Relaxed crystal structures

TaVO4 (I41md), relaxed in r2SCAN+U:
{"group": "I4_1md", "cell": {"a": 6.614, "c": 6.091}, "sites": [["V", "4a", 0, 0, 0], ["Ta", "4a", 0, 0, 0.5117], ["O", "8b", 0, 0.2991, 0.9926], ["O", "8b", 0, 0.3022, 0.5064]]}

Fe2VO5 (C2/c), relaxed in HSE06:
{"group": "C2/c", "cell": {"a": 7.824, "b": 7.809, "c": 7.395, "beta": 120.29}, "sites": [["Fe", "4a", 0, 0, 0], ["Fe", "4d", 0.25, 0.25, 0.5], ["V", "4e", 0, 0.6209, 0.25], ["O", "4e", 0, 0.1027, 0.25], ["O", "8f", 0.2983, 0.0067, 0.6246], ["O", "8f", 0.5325, 0.7509, 0.586]]}

CoV2O5 (C2/c), relaxed in r2SCAN+U:
{"group": "C2/c", "cell": {"a": 7.791, "b": 7.894, "c": 7.289, "beta": 120.47}, "sites": [["V", "4a", 0, 0, 0], ["Co", "4d", 0.25, 0.25, 0.5], ["V", "4e", 0, 0.6194, 0.25], ["O", "4e", 0, 0.0999, 0.25], ["O", "8f", 0.2944, 0.0104, 0.627], ["O", "8f", 0.5296, 0.7525, 0.5808]]}

RuVO4 (I41md), relaxed in r2SCAN+U:
{"group": "I4_1md", "cell": {"a": 6.359, "c": 6.064}, "sites": [["Ru", "4a", 0, 0, 0], ["V", "4a", 0, 0, 0.4962], ["O", "8b", 0, 0.3037, 0.9993], ["O", "8b", 0, 0.298, 0.5074]]}

NbV2O6 (Pc), relaxed in r2SCAN+U:
{"group": "Pn", "cell": {"a": 4.607, "b": 4.609, "c": 9.056, "beta": 89.71}, "sites": [["Nb", "2a", 0, 0.2179, 0], ["V", "2a", -0.0078, 0.2646, 0.3361], ["V", "2a", -0.0019, 0.2759, 0.6679], ["O", "2a", 0.2882, 0.5591, 0.0053], ["O", "2a", 0.681, 0.947, 0.0079], ["O", "2a", 0.2916, 0.5556, 0.3376], ["O", "2a", 0.6878, 0.9484, 0.3342], ["O", "2a", 0.2803, 0.5391, 0.6681], ["O", "2a", 0.6899, 0.9463, 0.6702]]}
